Relaxed structures: P-3m1 Pr2O2Se(0001) on Cmcm Ta3N5(001)

6 cells of Pr2O2Se(0001) on 4 of Ta3N5(001), with [11-20] along [100]; the film is strained by −2.2% and −3.8% in the plane and +2.8% along its normal. The learned potential PET-MAD placed the film on the substrate, for up to three pairs of terminations. DFT then relaxed up to 6 Å on each side of the interface, with the rest of the substrate held and the rest of the film rigid, and the same atoms of each slab alone.

The interface (100 N, 36 O, 36 Pr, 18 Se and 60 Ta atoms), relaxed in r2SCAN+rVV10:
250
Lattice="3.874 0 0 0 20.4808 0 0 0 60.48" pbc="T T F"
N 1.934 2.02 6.989
N 3.871 7.14 6.989
N 1.934 12.26 6.989
N 3.871 17.38 6.989
Ta 3.871 1.461 7.254
Ta 1.934 6.581 7.254
Ta 3.871 11.702 7.254
Ta 1.934 16.822 7.254
N 1.935 4.817 7.711
N 3.872 9.937 7.711
N 1.935 15.057 7.711
N 3.872 20.177 7.711
Ta 1.936 3.241 8.814
Ta 3.873 8.361 8.814
Ta 1.936 13.481 8.814
Ta 3.873 18.601 8.814
N 3.873 2.507 8.924
N 1.936 7.627 8.924
N 3.873 12.748 8.924
N 1.936 17.868 8.924
N 1.939 4.658 10.322
N 0.002 9.778 10.322
N 1.939 14.898 10.322
N 0.002 20.018 10.322
N 1.937 1.987 10.726
N 3.873 7.107 10.726
N 1.937 12.227 10.726
N 3.873 17.347 10.726
Ta 0.002 1.381 10.923
Ta 1.94 6.501 10.923
Ta 0.002 11.621 10.923
Ta 1.94 16.741 10.923
Ta 1.937 3.752 12.136
Ta 0 8.872 12.136
Ta 1.937 13.992 12.136
Ta 0 19.112 12.136
N 0 3.158 12.276
N 1.937 8.278 12.276
N 0 13.398 12.276
N 1.937 18.518 12.276
N 0 0.482 12.743
N 1.937 5.602 12.743
N 0 10.722 12.743
N 1.937 15.842 12.743
Ta 0 2.016 14.087
N 1.937 2.694 14.087
Ta 1.937 7.136 14.087
N 0 7.814 14.087
Ta 0 12.257 14.087
N 1.937 12.934 14.087
Ta 1.937 17.377 14.087
N 0 18.054 14.087
N 0 0.482 15.431
N 1.937 5.602 15.431
N 0 10.722 15.431
N 1.937 15.842 15.431
N 0 3.158 15.899
N 1.937 8.278 15.899
N 0 13.398 15.899
N 1.937 18.518 15.899
Ta 1.937 3.752 16.039
Ta 0 8.872 16.039
Ta 1.937 13.992 16.039
Ta 0 19.112 16.039
Ta 0 1.369 17.272
Ta 1.937 6.489 17.272
Ta 0 11.609 17.272
Ta 1.937 16.729 17.272
N 1.937 1.963 17.412
N 0 7.083 17.412
N 1.937 12.203 17.412
N 0 17.323 17.412
N 1.937 4.639 17.879
N 0 9.759 17.879
N 1.937 14.879 17.879
N 0 19.999 17.879
N 0 2.426 19.223
Ta 1.937 3.104 19.223
N 1.937 7.547 19.223
Ta 0 8.224 19.223
N 0 12.667 19.223
Ta 1.937 13.344 19.223
N 1.937 17.787 19.223
Ta 0 18.464 19.223
N 1.937 4.639 20.567
N 0 9.759 20.567
N 1.937 14.879 20.567
N 0 19.999 20.567
N 1.937 1.963 21.035
N 0 7.083 21.035
N 1.937 12.203 21.035
N 0 17.323 21.035
Ta 0 1.369 21.175
Ta 1.937 6.489 21.175
Ta 0 11.609 21.175
Ta 1.937 16.729 21.175
Ta 1.937 3.752 22.408
Ta 0 8.872 22.408
Ta 1.937 13.992 22.408
Ta 0 19.112 22.408
N 0 3.158 22.548
N 1.937 8.278 22.548
N 0 13.398 22.548
N 1.937 18.518 22.548
N 0 0.482 23.015
N 1.937 5.602 23.015
N 0 10.722 23.015
N 1.937 15.842 23.015
Ta 0 2.016 24.359
N 1.937 2.694 24.359
Ta 1.937 7.136 24.359
N 0 7.814 24.359
Ta 0 12.257 24.359
N 1.937 12.934 24.359
Ta 1.937 17.377 24.359
N 0 18.054 24.359
N 0 0.482 25.703
N 1.937 5.602 25.703
N 0 10.722 25.703
N 1.937 15.842 25.703
N 0 3.158 26.171
N 1.937 8.278 26.171
N 0 13.398 26.171
N 1.937 18.518 26.171
Ta 1.937 3.752 26.311
Ta 0 8.872 26.311
Ta 1.937 13.992 26.311
Ta 0 19.112 26.311
Ta 3.833 1.418 27.532
Ta 1.961 6.477 27.511
Ta 0.041 11.659 27.532
Ta 1.913 16.717 27.511
N 1.886 1.983 27.711
N 0.036 7.078 27.662
N 1.988 12.223 27.711
N 3.837 17.319 27.662
N 0.045 9.784 28.148
N 3.829 20.024 28.148
N 1.874 4.646 28.158
N 1.999 14.886 28.158
N 2.034 7.598 29.42
N 1.839 17.839 29.421
N 3.751 2.468 29.534
Ta 0.099 8.285 29.473
N 0.122 12.708 29.534
Ta 3.775 18.525 29.473
Ta 1.849 3.224 29.671
Ta 2.024 13.463 29.671
N 0.142 9.657 30.912
N 3.732 19.898 30.911
N 2.12 4.649 30.956
N 1.753 14.889 30.954
Ta 2.063 6.496 31.13
Ta 1.811 16.736 31.13
Ta 3.681 1.244 31.223
N 0.142 7.003 31.203
Ta 0.192 11.485 31.223
N 3.732 17.243 31.203
N 1.723 1.852 31.372
N 2.15 12.092 31.372
O 2.195 7.242 33.051
O 1.678 17.482 33.051
O 3.455 0.838 33.196
Pr 0.305 8.626 33.247
O 0.416 11.079 33.196
Pr 3.567 18.866 33.246
O 0.968 4.011 33.634
O 2.9 14.254 33.634
Pr 1.456 1.846 34.065
Pr 2.906 5.117 34.117
Pr 2.415 12.088 34.064
Pr 0.963 15.359 34.118
Se 2.694 9.652 35.8
Se 1.174 19.892 35.801
Se 0.924 6.394 36.028
Se 2.944 16.634 36.029
Se 3.087 2.908 36.145
Se 0.782 13.149 36.144
Pr 2.917 0.632 38.078
Pr 0.994 4.082 38.132
Pr 2.894 7.477 38.077
Pr 0.951 10.872 38.078
Pr 2.874 14.323 38.132
Pr 0.974 17.718 38.078
O 0.966 1.801 38.75
O 2.903 5.214 38.75
O 0.966 8.628 38.75
O 2.903 12.041 38.75
O 0.966 15.455 38.75
O 2.903 18.868 38.75
O 2.9 0.64 40.549
O 0.963 4.053 40.549
O 2.9 7.467 40.549
O 0.963 10.88 40.549
O 2.9 14.294 40.549
O 0.963 17.707 40.549
Pr 0.965 1.789 41.199
Pr 2.902 5.203 41.199
Pr 0.965 8.616 41.199
Pr 2.902 12.03 41.199
Pr 0.965 15.443 41.199
Pr 2.902 18.857 41.199
Se 2.902 2.927 43.287
Se 0.965 6.341 43.287
Se 2.902 9.754 43.287
Se 0.965 13.168 43.287
Se 2.902 16.581 43.287
Se 0.965 19.995 43.287
Pr 2.902 0.652 45.376
Pr 0.965 4.066 45.376
Pr 2.902 7.479 45.376
Pr 0.965 10.893 45.376
Pr 2.902 14.306 45.376
Pr 0.965 17.72 45.376
O 0.966 1.801 46.026
O 2.903 5.214 46.026
O 0.966 8.628 46.026
O 2.903 12.041 46.026
O 0.966 15.455 46.026
O 2.903 18.868 46.026
O 2.9 0.64 47.826
O 0.963 4.053 47.826
O 2.9 7.467 47.826
O 0.963 10.88 47.826
O 2.9 14.294 47.826
O 0.963 17.707 47.826
Pr 0.965 1.789 48.476
Pr 2.902 5.203 48.476
Pr 0.965 8.616 48.476
Pr 2.902 12.03 48.476
Pr 0.965 15.443 48.476
Pr 2.902 18.857 48.476
Se 2.903 2.929 50.608
Se 0.966 6.343 50.608
Se 2.903 9.756 50.608
Se 0.966 13.169 50.608
Se 2.903 16.583 50.608
Se 0.966 19.996 50.608
Pr 2.903 0.66 52.741
Pr 0.966 4.074 52.741
Pr 2.903 7.487 52.741
Pr 0.966 10.901 52.741
Pr 2.903 14.314 52.741
Pr 0.966 17.728 52.741
O 0.968 1.807 53.361
O 2.905 5.22 53.361
O 0.968 8.634 53.361
O 2.905 12.047 53.361
O 0.968 15.461 53.361
O 2.905 18.874 53.361

The strained slab of P-3m1 Pr2O2Se(0001) alone (36 O, 36 Pr and 18 Se atoms), relaxed in r2SCAN+rVV10:
90
Lattice="3.874 0 0 0 20.4808 0 0 0 33.6" pbc="T T F"
O 2.901 0.609 6.818
O 0.964 4.023 6.818
O 2.901 7.436 6.818
O 0.964 10.85 6.818
O 2.901 14.263 6.818
O 0.964 17.677 6.818
Pr 0.964 1.757 7.453
Pr 2.901 5.17 7.453
Pr 0.964 8.584 7.453
Pr 2.901 11.997 7.453
Pr 0.964 15.411 7.453
Pr 2.901 18.824 7.453
Se 2.9 2.9 9.537
Se 0.963 6.313 9.537
Se 2.9 9.727 9.536
Se 0.964 13.14 9.537
Se 2.9 16.554 9.537
Se 0.963 19.967 9.536
Pr 2.9 0.63 11.619
Pr 0.963 4.043 11.619
Pr 2.9 7.457 11.619
Pr 0.963 10.87 11.619
Pr 2.9 14.284 11.619
Pr 0.963 17.697 11.619
O 0.963 1.781 12.27
O 2.9 5.194 12.27
O 0.963 8.608 12.27
O 2.9 12.021 12.27
O 0.963 15.435 12.27
O 2.9 18.848 12.27
O 2.898 0.62 14.069
O 0.961 4.034 14.069
O 2.898 7.447 14.069
O 0.961 10.861 14.069
O 2.898 14.274 14.069
O 0.961 17.688 14.069
Pr 0.963 1.769 14.719
Pr 2.9 5.183 14.719
Pr 0.963 8.596 14.719
Pr 2.9 12.01 14.719
Pr 0.963 15.423 14.719
Pr 2.9 18.837 14.719
Se 2.9 2.907 16.807
Se 0.963 6.321 16.807
Se 2.9 9.734 16.807
Se 0.963 13.148 16.807
Se 2.9 16.561 16.807
Se 0.963 19.975 16.807
Pr 2.9 0.632 18.897
Pr 0.963 4.046 18.897
Pr 2.9 7.459 18.897
Pr 0.963 10.873 18.897
Pr 2.9 14.286 18.897
Pr 0.963 17.7 18.897
O 0.963 1.781 19.547
O 2.9 5.194 19.547
O 0.963 8.608 19.547
O 2.9 12.021 19.547
O 0.963 15.435 19.547
O 2.9 18.848 19.547
O 2.898 0.62 21.346
O 0.961 4.034 21.346
O 2.898 7.447 21.346
O 0.961 10.861 21.346
O 2.898 14.274 21.346
O 0.961 17.688 21.346
Pr 0.963 1.769 21.996
Pr 2.9 5.183 21.996
Pr 0.963 8.596 21.996
Pr 2.9 12.01 21.996
Pr 0.963 15.423 21.996
Pr 2.9 18.837 21.996
Se 2.901 2.909 24.128
Se 0.964 6.323 24.128
Se 2.901 9.736 24.128
Se 0.964 13.149 24.128
Se 2.901 16.563 24.128
Se 0.964 19.976 24.128
Pr 2.9 0.64 26.261
Pr 0.963 4.054 26.261
Pr 2.9 7.467 26.261
Pr 0.963 10.881 26.261
Pr 2.9 14.294 26.261
Pr 0.963 17.708 26.261
O 0.966 1.787 26.881
O 2.903 5.2 26.881
O 0.966 8.614 26.881
O 2.903 12.027 26.881
O 0.966 15.441 26.881
O 2.903 18.854 26.881
